Relaxed crystal structures

C18F16 (P-1), relaxed in r2SCAN+rVV10:
{"group": "P-1", "cell": {"a": 5.386, "b": 9.289, "c": 9.191, "alpha": 67.66, "beta": 73.32, "gamma": 75.63}, "sites": [["C", "2i", 0.063, 0.2477, 0.0166], ["C", "2i", 0.0793, 0.3563, 0.2121], ["C", "2i", 0.1402, 0.7078, 0.6841], ["C", "2i", 0.155, 0.8188, 0.8813], ["C", "2i", 0.1812, 0.3347, 0.0638], ["C", "2i", 0.1649, 0.8124, 0.3814], ["C", "2i", 0.2509, 0.6843, 0.5261], ["C", "2i", 0.2539, 0.7954, 0.7338], ["C", "2i", 0.4191, 0.5594, 0.5087], ["F", "2i", 0.0975, 0.1666, 0.6004], ["F", "2i", 0.1576, 0.2308, 0.8732], ["F", "2i", 0.1944, 0.4426, 0.2532], ["F", "2i", 0.2259, 0.9509, 0.3641], ["F", "2i", 0.2694, 0.9031, 0.9243], ["F", "2i", 0.2764, 0.7808, 0.2454], ["F", "2i", 0.3881, 0.3997, 0.9644], ["F", "2i", 0.4646, 0.8583, 0.6388]]}

C22F14 (C2/m), relaxed in r2SCAN+rVV10:
{"group": "C2/m", "cell": {"a": 8.824, "b": 7.589, "c": 12.914, "beta": 100.99}, "sites": [["C", "4i", 0.0919, 0, 0.2663], ["C", "4i", 0.1257, 0, 0.6013], ["C", "4i", 0.1982, 0, 0.1983], ["C", "4i", 0.2889, 0, 0.1388], ["C", "4i", 0.3936, 0, 0.0698], ["C", "8j", 0.0363, 0.1575, 0.3016], ["C", "8j", 0.0516, 0.3424, 0.9662], ["C", "8j", 0.0707, 0.1587, 0.633], ["F", "4i", 0.2294, 0, 0.5393], ["F", "8j", 0.0873, 0.3106, 0.2715], ["F", "8j", 0.1006, 0.1895, 0.9341], ["F", "8j", 0.121, 0.3095, 0.5997]]}

C22F14 (P21/c), relaxed in r2SCAN+rVV10:
{"group": "P2_1/c", "cell": {"a": 15.326, "b": 4.335, "c": 11.312, "beta": 91.69}, "sites": [["C", "4e", 0.985, 0.2237, 0.914], ["C", "4e", 0.0702, 0.1163, 0.9327], ["C", "4e", 0.914, 0.1166, 0.9771], ["C", "4e", 0.2262, 0.1127, 0.8872], ["C", "4e", 0.758, 0.1195, 0.0224], ["C", "4e", 0.1418, 0.2218, 0.8691], ["C", "4e", 0.8281, 0.2239, 0.9588], ["C", "4e", 0.2981, 0.2179, 0.8218], ["C", "4e", 0.6715, 0.2333, 0.0053], ["C", "4e", 0.3798, 0.1006, 0.8412], ["C", "4e", 0.6052, 0.1302, 0.0726], ["F", "4e", 0.9706, 0.4399, 0.8317], ["F", "4e", 0.128, 0.4387, 0.7867], ["F", "4e", 0.8131, 0.4402, 0.8765], ["F", "4e", 0.288, 0.4372, 0.7397], ["F", "4e", 0.6531, 0.4509, 0.925], ["F", "4e", 0.4465, 0.2019, 0.7805], ["F", "4e", 0.5257, 0.2481, 0.06]]}

AgC6F5 (Cmcm), relaxed in r2SCAN+rVV10:
{"group": "Cmcm", "cell": {"a": 9.677, "b": 11.279, "c": 5.517}, "sites": [["Ag", "4a", 0, 0, 0], ["C", "4c", 0, 0.1503, 0.25], ["C", "4c", 0, 0.4008, 0.25], ["C", "8g", 0.1216, 0.2168, 0.25], ["C", "8g", 0.1239, 0.3393, 0.25], ["F", "4c", 0, 0.5186, 0.25], ["F", "8g", 0.2429, 0.3996, 0.25], ["F", "8g", 0.245, 0.1619, 0.25]]}

AgC6F5 (P-1), relaxed in r2SCAN+rVV10:
{"group": "P-1", "cell": {"a": 10.489, "b": 10.645, "c": 6.103, "alpha": 85.96, "beta": 71.09, "gamma": 91.03}, "sites": [["Ag", "2i", 0.1484, 0.1001, 0.0398], ["Ag", "2i", 0.9154, 0.1553, -0.0498], ["C", "2i", 0.2655, 0.9433, 0.0804], ["C", "2i", 0.2717, 0.8878, 0.2904], ["C", "2i", 0.3751, 0.925, 0.8839], ["C", "2i", 0.3764, 0.8135, 0.3045], ["C", "2i", 0.4827, 0.8532, 0.89], ["C", "2i", 0.4816, 0.7965, 0.1025], ["F", "2i", 0.5838, 0.7268, 0.1134], ["F", "2i", 0.3781, 0.7578, 0.5053], ["F", "2i", 0.5864, 0.8376, 0.7001], ["F", "2i", 0.1736, 0.9064, 0.4896], ["F", "2i", 0.3794, 0.9825, 0.6784], ["C", "2i", 0.0746, 0.2845, -0.0466], ["C", "2i", 0.0602, 0.3555, 0.1429], ["C", "2i", 0.1646, 0.3358, 0.7417], ["C", "2i", 0.1329, 0.4675, 0.1271], ["C", "2i", 0.2391, 0.4478, 0.7174], ["C", "2i", 0.2232, 0.5128, -0.0865], ["F", "2i", 0.2947, 0.6192, -0.0999], ["F", "2i", 0.1187, 0.533, 0.311], ["F", "2i", 0.3277, 0.4909, 0.5141], ["F", "2i", -0.0277, 0.3155, 0.3514], ["F", "2i", 0.1839, 0.2743, 0.5496]]}
